Relaxed structures: I4/mmm MoSi2(001) on Fm-3m TiN(100)

8 cells of MoSi2(001) on 9 of TiN(100), with [1-10] along [011]; the film is strained by −0.7% and −0.7% in the plane and +0.5% along its normal. The learned potential PET-MAD placed the film on the substrate, for up to three pairs of terminations. DFT then relaxed up to 6 Å on each side of the interface, with the rest of the substrate held and the rest of the film rigid, and the same atoms of each slab alone.

The interface (24 Mo, 54 N, 48 Si and 54 Ti atoms), relaxed in r2SCAN+rVV10:
180
Lattice="8.9787 0 0 0 8.9787 0 0 0 38.4" pbc="T T F"
N 0.001 0 7.59
N 2.994 0 7.59
N 5.987 0 7.59
N 0.001 2.993 7.59
N 2.994 2.993 7.59
N 5.987 2.993 7.59
N 0.001 5.985 7.59
N 2.994 5.985 7.59
N 5.987 5.985 7.59
Ti 1.496 1.494 7.773
Ti 4.489 1.494 7.773
Ti 7.482 1.494 7.773
Ti 1.496 4.487 7.773
Ti 4.489 4.487 7.773
Ti 7.482 4.487 7.773
Ti 1.496 7.48 7.773
Ti 4.489 7.48 7.773
Ti 7.482 7.48 7.773
N 1.496 1.495 9.754
N 4.489 1.495 9.754
N 7.482 1.495 9.754
Ti 2.991 2.991 9.774
Ti 5.984 2.991 9.774
Ti 8.976 2.991 9.774
N 1.496 4.488 9.754
N 4.489 4.488 9.754
N 7.482 4.488 9.754
Ti 2.991 5.984 9.774
Ti 5.984 5.984 9.774
Ti 8.976 5.984 9.774
N 1.496 7.481 9.754
N 4.489 7.481 9.754
N 7.482 7.481 9.754
Ti 2.991 8.977 9.774
Ti 5.984 8.977 9.774
Ti 8.976 8.977 9.774
Ti 1.494 1.496 11.854
Ti 4.487 1.496 11.854
Ti 7.48 1.496 11.854
N -0.001 2.992 11.884
N 2.992 2.992 11.884
N 5.985 2.992 11.884
Ti 1.494 4.489 11.854
Ti 4.487 4.489 11.854
Ti 7.48 4.489 11.854
N -0.001 5.984 11.884
N 2.992 5.984 11.884
N 5.985 5.984 11.884
Ti 1.494 7.482 11.854
Ti 4.487 7.482 11.854
Ti 7.48 7.482 11.854
N -0.001 8.977 11.884
N 2.992 8.977 11.884
N 5.985 8.977 11.884
Ti 0.008 0.009 13.98
Ti 2.991 0 13.969
Ti 5.974 0.009 13.98
N 1.499 1.5 13.956
N 4.483 1.5 13.956
N 7.48 1.496 13.963
Ti 2.991 2.992 13.983
Ti 5.984 2.992 13.97
Ti 8.977 2.992 13.97
N 1.499 4.484 13.956
N 4.483 4.484 13.956
N 7.481 4.488 13.964
Ti 0.008 5.976 13.98
Ti 2.991 5.985 13.97
Ti 5.975 5.975 13.98
N 1.495 7.482 13.963
N 4.487 7.482 13.963
N 7.48 7.482 13.969
N 2.991 2.992 16.039
Ti 7.481 7.481 15.99
N 2.991 0.002 16.127
Ti 1.457 1.458 16.068
Ti 4.525 1.458 16.068
Ti 7.48 1.494 16.084
N 0.001 2.992 16.126
N 5.981 2.992 16.127
Ti 1.457 4.527 16.068
Ti 4.526 4.526 16.068
Ti 7.48 4.491 16.084
N 2.991 5.982 16.126
N 5.995 5.996 16.119
N 8.966 5.996 16.119
Ti 1.493 7.482 16.084
Ti 4.489 7.482 16.084
N 5.995 8.967 16.119
N 8.966 8.967 16.119
N 1.513 1.514 18.123
N 4.469 1.514 18.123
Ti 2.991 2.992 18.086
N 1.514 4.47 18.124
N 4.468 4.47 18.123
Ti 0.047 0.048 18.204
Ti 5.935 0.048 18.204
N 7.48 1.461 18.168
Ti 6.006 2.992 18.216
Ti 8.955 2.992 18.215
N 7.48 4.523 18.168
Ti 0.047 5.936 18.204
Ti 5.935 5.936 18.204
Ti 2.991 6.007 18.214
N 1.46 7.481 18.168
N 4.522 7.481 18.168
Ti 2.991 8.956 18.216
N 7.481 7.481 18.729
Si 2.993 2.986 20.642
Si 7.481 7.478 20.566
Si 0.734 0.727 20.663
Si 5.25 0.728 20.663
Si 7.481 2.988 20.672
Si 0.733 5.245 20.664
Si 5.252 5.245 20.664
Si 2.992 7.476 20.672
Mo 2.992 0.708 21.847
Mo 0.714 2.987 21.848
Mo 5.271 2.987 21.848
Mo 2.992 5.265 21.849
Mo 7.482 0.716 21.962
Mo 7.482 5.258 21.963
Mo 0.721 7.476 21.962
Mo 5.263 7.476 21.962
Si 2.992 2.987 23.143
Si 0.737 0.731 23.183
Si 5.248 0.731 23.183
Si 7.482 2.987 23.186
Si 0.737 5.242 23.183
Si 5.248 5.242 23.183
Si 2.992 7.476 23.186
Si 7.482 7.476 23.216
Si 2.993 0.743 24.495
Si 7.482 0.74 24.508
Si 0.749 2.986 24.495
Si 5.236 2.986 24.495
Si 2.993 5.23 24.495
Si 7.482 5.233 24.509
Si 0.746 7.476 24.508
Si 5.239 7.476 24.508
Mo 0.748 0.742 25.804
Mo 5.237 0.742 25.804
Mo 2.993 2.986 25.804
Mo 7.482 2.986 25.804
Mo 0.748 5.231 25.804
Mo 5.237 5.231 25.804
Mo 2.993 7.476 25.804
Mo 7.482 7.476 25.804
Si 2.993 0.741 27.08
Si 7.482 0.741 27.08
Si 0.748 2.986 27.08
Si 5.238 2.986 27.08
Si 2.993 5.231 27.08
Si 7.482 5.231 27.08
Si 0.748 7.476 27.08
Si 5.238 7.476 27.08
Si 0.751 0.741 28.388
Si 5.24 0.741 28.388
Si 2.995 2.986 28.388
Si 7.485 2.986 28.388
Si 0.751 5.23 28.388
Si 5.24 5.23 28.388
Si 2.995 7.475 28.388
Si 7.485 7.475 28.388
Mo 2.994 0.741 29.643
Mo 7.483 0.741 29.643
Mo 0.749 2.986 29.643
Mo 5.238 2.986 29.643
Mo 2.994 5.23 29.643
Mo 7.483 5.23 29.643
Mo 0.749 7.475 29.643
Mo 5.238 7.475 29.643
Si 0.752 0.741 30.897
Si 5.241 0.741 30.897
Si 2.996 2.985 30.897
Si 7.486 2.985 30.897
Si 0.752 5.23 30.897
Si 5.241 5.23 30.897
Si 2.996 7.474 30.897
Si 7.486 7.474 30.897

The strained slab of I4/mmm MoSi2(001) alone (24 Mo and 48 Si atoms), relaxed in r2SCAN+rVV10:
72
Lattice="8.9787 0 0 0 8.9787 0 0 0 24" pbc="T T F"
Si 0.746 0.742 6.899
Si 5.235 0.742 6.899
Si 2.99 2.987 6.899
Si 7.48 2.987 6.898
Si 0.746 5.232 6.899
Si 5.235 5.232 6.899
Si 2.99 7.476 6.899
Si 7.48 7.476 6.899
Mo 2.99 0.742 8.113
Mo 7.48 0.742 8.113
Mo 0.746 2.987 8.113
Mo 5.235 2.987 8.113
Mo 2.99 5.232 8.113
Mo 7.48 5.232 8.113
Mo 0.746 7.476 8.113
Mo 5.235 7.476 8.113
Si 0.746 0.742 9.394
Si 5.235 0.742 9.394
Si 2.99 2.987 9.394
Si 7.48 2.987 9.394
Si 0.746 5.232 9.394
Si 5.235 5.232 9.394
Si 2.991 7.476 9.394
Si 7.48 7.476 9.394
Si 2.991 0.742 10.699
Si 7.481 0.742 10.699
Si 0.747 2.987 10.699
Si 5.236 2.987 10.699
Si 2.991 5.231 10.699
Si 7.481 5.231 10.699
Si 0.747 7.476 10.699
Si 5.236 7.476 10.699
Mo 0.747 0.742 12.003
Mo 5.236 0.742 12.003
Mo 2.992 2.987 12.003
Mo 7.481 2.987 12.003
Mo 0.747 5.231 12.003
Mo 5.236 5.231 12.003
Mo 2.992 7.476 12.003
Mo 7.481 7.476 12.003
Si 2.992 0.742 13.279
Si 7.481 0.742 13.279
Si 0.747 2.986 13.279
Si 5.237 2.986 13.279
Si 2.992 5.231 13.279
Si 7.481 5.231 13.279
Si 0.747 7.476 13.279
Si 5.237 7.476 13.279
Si 0.75 0.741 14.587
Si 5.239 0.741 14.587
Si 2.994 2.986 14.587
Si 7.484 2.986 14.587
Si 0.75 5.231 14.587
Si 5.239 5.231 14.587
Si 2.994 7.475 14.587
Si 7.484 7.475 14.587
Mo 2.993 0.741 15.842
Mo 7.482 0.741 15.842
Mo 0.748 2.986 15.842
Mo 5.238 2.986 15.842
Mo 2.993 5.231 15.842
Mo 7.482 5.231 15.842
Mo 0.748 7.475 15.842
Mo 5.238 7.475 15.842
Si 0.751 0.741 17.096
Si 5.24 0.741 17.096
Si 2.995 2.985 17.096
Si 7.485 2.985 17.096
Si 0.751 5.23 17.096
Si 5.24 5.23 17.096
Si 2.995 7.475 17.096
Si 7.485 7.475 17.096
